Relaxed crystal structures

NaMn2SbSe (P4mm), relaxed in r2SCAN:
{"group": "P4mm", "cell": {"a": 4.313, "c": 7.183}, "sites": [["Mn", "2c", 0.5, 0, 0], ["Sb", "1a", 0, 0, 0.2342], ["Se", "1b", 0.5, 0.5, 0.8069], ["Na", "1b", 0.5, 0.5, 0.4018]]}

LiMnSb (P4222), relaxed in r2SCAN:
{"group": "P4_222", "cell": {"a": 6.46, "c": 6.421}, "sites": [["Mn", "2a", 0, 0, 0], ["Mn", "2c", 0, 0.5, 0], ["Li", "2b", 0.5, 0.5, 0], ["Li", "2d", 0, 0.5, 0.5], ["Sb", "4n", 0.2453, 0.2453, 0.25]]}

NaMn4SbSe3 (Imm2), relaxed in r2SCAN:
{"group": "Imm2", "cell": {"a": 10.954, "b": 6.222, "c": 6.62}, "sites": [["Mn", "8e", 0.1418, 0.2397, 0], ["Sb", "2a", 0, 0, 0.2516], ["Se", "2b", 0, 0.5, 0.816], ["Se", "4c", 0.2431, 0, 0.7349], ["Na", "2b", 0, 0.5, 0.3958]]}

NaMn2SbSe (I41md), relaxed in r2SCAN:
{"group": "I4_1md", "cell": {"a": 4.275, "c": 27.463}, "sites": [["Mn", "4a", 0, 0, 0.25], ["Mn", "4a", 0, 0, 0.7507], ["Sb", "4a", 0, 0, 0.0616], ["Se", "4a", 0, 0, 0.448], ["Na", "4a", 0, 0, 0.6122]]}

NaMn2SbTe (I41md), relaxed in r2SCAN:
{"group": "I4_1md", "cell": {"a": 4.367, "c": 28.969}, "sites": [["Mn", "4a", 0, 0, 0.2496], ["Mn", "4a", 0, 0, 0.75], ["Sb", "4a", 0, 0, 0.0567], ["Te", "4a", 0, 0, 0.4418], ["Na", "4a", 0, 0, 0.6026]]}

NaMn2SbPo (I41md), relaxed in r2SCAN:
{"group": "I4_1md", "cell": {"a": 4.4, "c": 29.58}, "sites": [["Mn", "4a", 0, 0, 0.2497], ["Mn", "4a", 0, 0, 0.7501], ["Sb", "4a", 0, 0, 0.0554], ["Po", "4a", 0, 0, 0.439], ["Na", "4a", 0, 0, 0.5977]]}

SrMn2Sb2 (I41md), relaxed in r2SCAN:
{"group": "I4_1md", "cell": {"a": 4.447, "c": 28.678}, "sites": [["Mn", "4a", 0, 0, 0.2501], ["Mn", "4a", 0, 0, 0.75], ["Sb", "4a", 0, 0, 0.059], ["Sb", "4a", 0, 0, 0.4452], ["Sr", "4a", 0, 0, 0.6077]]}

SrMn2Sb2 (I41md), relaxed in HSE06:
{"group": "I4_1md", "cell": {"a": 4.504, "c": 28.747}, "sites": [["Mn", "4a", 0, 0, 0.25], ["Mn", "4a", 0, 0, 0.7501], ["Sb", "4a", 0, 0, 0.0608], ["Sb", "4a", 0, 0, 0.4447], ["Sr", "4a", 0, 0, 0.6083]]}

CaMn2Sb2 (I41md), relaxed in HSE06:
{"group": "I4_1md", "cell": {"a": 4.418, "c": 27.877}, "sites": [["Mn", "4a", 0, 0, 0.25], ["Mn", "4a", 0, 0, 0.75], ["Sb", "4a", 0, 0, 0.0639], ["Sb", "4a", 0, 0, 0.4414], ["Ca", "4a", 0, 0, 0.6075]]}

CaMn2Sb2 (P-3m1), relaxed in HSE06:
{"group": "P-3m1", "cell": {"a": 4.576, "c": 7.476}, "sites": [["Ca", "1a", 0, 0, 0], ["Mn", "2d", "1/3", "2/3", 0.6232], ["Sb", "2d", "1/3", "2/3", 0.2508]]}

CaMn2Sb2 (P4mm), relaxed in r2SCAN:
{"group": "P4mm", "cell": {"a": 4.4, "c": 7.37}, "sites": [["Mn", "2c", 0.5, 0, 0], ["Sb", "1a", 0, 0, 0.2402], ["Sb", "1b", 0.5, 0.5, 0.7882], ["Ca", "1b", 0.5, 0.5, 0.3681]]}

CaMn2Sb2 (P42mc), relaxed in r2SCANh:
{"group": "P4_2mc", "cell": {"a": 4.42, "c": 27.527}, "sites": [["Mn", "2c", 0, 0.5, -0.0001], ["Mn", "2c", 0, 0.5, 0.5], ["Mn", "2a", 0, 0, 0.25], ["Mn", "2b", 0.5, 0.5, 0.25], ["Sb", "2a", 0, 0, 0.0631], ["Sb", "2b", 0.5, 0.5, 0.9417], ["Sb", "2c", 0, 0.5, 0.3131], ["Sb", "2c", 0, 0.5, 0.6918], ["Ca", "2b", 0.5, 0.5, 0.1067], ["Ca", "2c", 0, 0.5, 0.8566]]}

CaMn2Sb2 (I41md), relaxed in r2SCAN:
{"group": "I4_1md", "cell": {"a": 4.356, "c": 83.191}, "sites": [["Mn", "4a", 0, 0, 0.25], ["Mn", "4a", 0, 0, 0.7499], ["Mn", "4a", 0, 0, 0.0834], ["Mn", "4a", 0, 0, 0.5834], ["Mn", "4a", 0, 0, 0.4166], ["Mn", "4a", 0, 0, 0.9167], ["Sb", "4a", 0, 0, 0.0207], ["Sb", "4a", 0, 0, 0.4805], ["Sb", "4a", 0, 0, 0.8542], ["Sb", "4a", 0, 0, 0.3139], ["Sb", "4a", 0, 0, 0.1874], ["Sb", "4a", 0, 0, 0.6472], ["Ca", "4a", 0, 0, 0.5355], ["Ca", "4a", 0, 0, 0.3688], ["Ca", "4a", 0, 0, 0.7021]]}

NaMn2SbTe (I41md), relaxed in HSE06:
{"group": "I4_1md", "cell": {"a": 4.455, "c": 29.013}, "sites": [["Mn", "4a", 0, 0, 0.2498], ["Mn", "4a", 0, 0, 0.7503], ["Sb", "4a", 0, 0, 0.0573], ["Te", "4a", 0, 0, 0.4417], ["Na", "4a", 0, 0, 0.6022]]}
